Relaxed crystal structures

La4Sb3 (I-43d), relaxed in PBEsol:
{"group": "I-43d", "cell": {"a": 9.567}, "sites": [["La", "16c", 0.0715, 0.0715, 0.0715], ["Sb", "12a", 0.375, 0, 0.25]]}
